Relaxed structures from a DFT study of Nb on Sn's site next to a vacancy of Sn in SnO2 (P42/mnm)

They can include metastable forms, forms that only their symmetry keeps from distorting, and reference structures, such as a clean host or a free molecule. Many lattices were held, and may come from another functional. Learned potentials proposed many of the starting structures, and made any amorphous part.

A supercell with the defect (1 Nb, 80 O and 38 Sn atoms, charge -3), relaxed in r2SCAN:
119
Lattice="9.5191 -4.7596 -6.4013 -4.7596 -9.5191 6.4013 -9.5191 4.7596 -6.4013" pbc="T T T"
Nb 0 0 -12.636
O 0.984 -0.993 -11.478
O 1.473 -3.34 -9.619
O -1.492 -1.489 -9.639
O -3.332 1.492 -9.621
Sn -2.323 -2.318 -8.051
O -3.852 -5.714 -7.994
O -0.929 -3.866 -7.99
O 3.803 -3.832 -8.016
Sn 2.337 -2.346 -7.996
O -3.863 -0.917 -7.995
O -5.704 0.926 -8.019
O 0.978 -0.988 -7.882
Sn 0 0 -6.512
O -3.309 -8.083 -6.416
O -1.455 -6.231 -6.387
O 3.295 -6.209 -6.406
Sn 0.002 -4.77 -6.399
Sn -4.753 -4.738 -6.411
Sn 4.725 -4.723 -6.402
O 1.507 -3.389 -6.373
O -3.305 -3.288 -6.44
O 6.15 -3.249 -6.412
O -6.218 -1.455 -6.403
O -1.476 -1.462 -6.385
Sn -4.77 0.016 -6.409
O -8.022 1.383 -6.411
O -3.383 1.511 -6.373
O -5.744 -8.527 -5.077
O -0.89 -8.604 -4.831
O 3.834 -8.584 -4.799
Sn -2.387 -7.162 -4.767
Sn -7.144 -7.121 -4.801
Sn 2.38 -7.14 -4.8
Sn 7.147 -7.117 -4.767
O -3.824 -5.652 -4.828
O 0.926 -5.695 -4.799
O 5.65 -5.675 -4.83
O -5.672 -3.811 -4.799
O -0.921 -3.826 -4.808
O 3.811 -3.832 -4.781
Sn -7.139 -2.38 -4.802
Sn -2.389 -2.38 -4.819
Sn 2.36 -2.361 -4.806
O -8.606 -0.949 -4.798
O -3.851 -0.926 -4.799
O 0.915 -0.92 -4.796
O -5.7 0.898 -4.795
Sn -7.134 2.362 -4.8
O -1.426 -11.012 -3.219
Sn -0.015 -9.529 -3.205
Sn 4.759 -9.532 -3.201
O 1.454 -8.067 -3.204
O 6.177 -8.106 -3.193
O -3.267 -8.03 -3.238
O -6.232 -6.179 -3.218
O -1.417 -6.173 -3.193
O 3.306 -6.212 -3.204
Sn -9.514 -4.768 -3.196
Sn -4.75 -4.778 -3.206
Sn 4.775 -4.75 -3.205
Sn 0.001 -4.747 -3.201
O -8.062 -3.307 -3.201
O -3.306 -3.302 -3.201
O 1.449 -3.298 -3.198
O -10.972 -1.458 -3.201
O -6.217 -1.453 -3.201
O -1.472 -1.456 -3.201
Sn -9.529 0.018 -3.206
Sn -4.764 0.008 -3.196
Sn 0 0 -3.197
O -3.302 1.45 -3.195
Sn 2.403 -11.915 -1.593
O 0.945 -10.446 -1.617
O -0.896 -8.602 -1.594
O 3.819 -8.598 -1.607
Sn -7.096 -7.174 -1.595
Sn -2.436 -7.201 -1.65
Sn 2.38 -7.14 -1.607
O -8.562 -5.688 -1.614
O -3.83 -5.653 -1.589
O 0.941 -5.681 -1.606
O -10.432 -3.846 -1.591
O -5.672 -3.814 -1.611
O -0.908 -3.805 -1.593
Sn -11.895 -2.389 -1.593
Sn -7.139 -2.38 -1.604
Sn -2.383 -2.371 -1.593
Sn 2.357 -2.364 -1.592
O -8.606 -0.946 -1.61
O -3.846 -0.914 -1.59
O 0.908 -0.91 -1.577
O -5.737 -8.531 -1.481
O -1.376 -11.031 0.028
O 3.262 -10.903 -0.01
Sn 0.011 -9.535 -0.007
O -3.283 -8.057 0.017
O 1.459 -8.064 -0.002
O -10.909 -6.27 -0.01
O -1.454 -6.231 -0.039
O -6.266 -6.13 0.028
Sn -9.484 -4.797 -0.001
Sn -4.761 -4.75 0.002
Sn -0.006 -4.782 -0.01
O -8.054 -3.311 -0.005
O -3.304 -3.289 0.015
O -1.45 -1.437 -0.014
O 0.941 -10.418 1.607
O -5.675 -8.6 1.605
O -0.908 -8.593 1.602
Sn -7.119 -7.159 1.595
Sn -2.37 -7.139 1.582
O -8.57 -5.688 1.621
O -3.839 -5.693 1.593
O -0.935 -3.867 1.573
O -1.457 -10.97 3.206
O -3.287 -8.063 3.201
O -6.208 -6.221 3.203
O -5.667 -8.61 4.824
